Relaxed crystal structures

Tl2SnCl6 (Fm-3m), relaxed in HSEsol:
{"group": "Fm-3m", "cell": {"a": 9.909}, "sites": [["Tl", "8c", 0.25, 0.25, 0.25], ["Sn", "4a", 0, 0, 0], ["Cl", "24e", 0.2442, 0, 0]]}

Tl2HfCl6 (Fm-3m), relaxed in HSEsol:
{"group": "Fm-3m", "cell": {"a": 9.941}, "sites": [["Tl", "8c", 0.25, 0.25, 0.25], ["Hf", "4a", 0, 0, 0], ["Cl", "24e", 0.2447, 0, 0]]}

TlCl (Fm-3m), relaxed in HSEsol:
{"group": "Fm-3m", "cell": {"a": 6.37}, "sites": [["Tl", "4a", 0, 0, 0], ["Cl", "4b", 0.5, 0.5, 0.5]]}

CsTlCl2 (Fm-3m), relaxed in HSEsol:
{"group": "Fm-3m", "cell": {"a": 7.865}, "sites": [["Tl", "4a", 0, 0, 0], ["Cs", "4b", 0.5, 0.5, 0.5], ["Cl", "8c", 0.25, 0.25, 0.25]]}

RbTlCl2 (Fm-3m), relaxed in HSEsol:
{"group": "Fm-3m", "cell": {"a": 7.666}, "sites": [["Tl", "4a", 0, 0, 0], ["Rb", "4b", 0.5, 0.5, 0.5], ["Cl", "8c", 0.25, 0.25, 0.25]]}

Tl2PtCl6 (Fm-3m), relaxed in HSEsol:
{"group": "Fm-3m", "cell": {"a": 9.73}, "sites": [["Tl", "8c", 0.25, 0.25, 0.25], ["Pt", "4a", 0, 0, 0], ["Cl", "24e", 0.2364, 0, 0]]}

CsTlCa2Br6 (Fm-3m), relaxed in HSEsol:
{"group": "Fm-3m", "cell": {"a": 11.241}, "sites": [["Tl", "4a", 0, 0, 0], ["Cs", "4b", 0.5, 0.5, 0.5], ["Ca", "8c", 0.25, 0.25, 0.25], ["Br", "24d", 0, 0.25, 0.25]]}

Fr2TlScCl6 (Fm-3m), relaxed in HSEsol:
{"group": "Fm-3m", "cell": {"a": 10.999}, "sites": [["Fr", "8c", 0.25, 0.25, 0.25], ["Sc", "4a", 0, 0, 0], ["Tl", "4b", 0.5, 0.5, 0.5], ["Cl", "24e", 0.2243, 0, 0]]}

Fr2TlLuCl6 (Fm-3m), relaxed in HSEsol:
{"group": "Fm-3m", "cell": {"a": 11.195}, "sites": [["Fr", "8c", 0.25, 0.25, 0.25], ["Lu", "4a", 0, 0, 0], ["Tl", "4b", 0.5, 0.5, 0.5], ["Cl", "24e", 0.2288, 0, 0]]}

Tl2ZrCl6 (Fm-3m), relaxed in HSEsol:
{"group": "Fm-3m", "cell": {"a": 9.954}, "sites": [["Tl", "8c", 0.25, 0.25, 0.25], ["Zr", "4a", 0, 0, 0], ["Cl", "24e", 0.2457, 0, 0]]}

Fr2TlScCl6 (P21/c), relaxed in HSEsol:
{"group": "P2_1/n", "cell": {"a": 7.778, "b": 7.753, "c": 11.01, "beta": 89.98}, "sites": [["Sc", "2a", 0, 0, 0], ["Tl", "2d", 0, 0, 0.5], ["Fr", "4e", 0.5054, 0.97, 0.2503], ["Cl", "4e", 0.0453, 0.0015, 0.2224], ["Cl", "4e", 0.7495, 0.1936, 0.0248], ["Cl", "4e", 0.1909, 0.2537, 0.9784]]}

Fr2TlScCl6 (P21), relaxed in HSEsol:
{"group": "P2_1", "cell": {"a": 7.311, "b": 8.585, "c": 11.063, "beta": 92.29}, "sites": [["Sc", "2a", 0.7331, 0, 0.7408], ["Fr", "2a", 0.774, 0.0112, 0.2658], ["Fr", "2a", 0.2769, 0.9464, 1.0006], ["Tl", "2a", 0.2303, 0.0705, 0.5336], ["Cl", "2a", 0.8218, 0.0601, 0.9545], ["Cl", "2a", 0.6131, 0.9184, 0.5377], ["Cl", "2a", 0.4475, 0.156, 0.7639], ["Cl", "2a", 0.0242, 0.8624, 0.7126], ["Cl", "2a", 0.881, 0.2381, 0.6622], ["Cl", "2a", 0.5876, 0.7591, 0.8167]]}

RbTlCl2 (P4/mmm), relaxed in HSEsol:
{"group": "P4/mmm", "cell": {"a": 4.558, "c": 6.429}, "sites": [["Tl", "1a", 0, 0, 0], ["Rb", "1d", 0.5, 0.5, 0.5], ["Cl", "1c", 0.5, 0.5, 0], ["Cl", "1b", 0, 0, 0.5]]}

RbTlCl2 (Pmma), relaxed in HSEsol:
{"group": "Pmma", "cell": {"a": 5.022, "b": 4.075, "c": 11.947}, "sites": [["Tl", "2e", 0.25, 0, 0.3868], ["Rb", "2f", 0.25, 0.5, 0.8814], ["Cl", "2e", 0.25, 0, 0.1239], ["Cl", "2f", 0.25, 0.5, 0.6185]]}
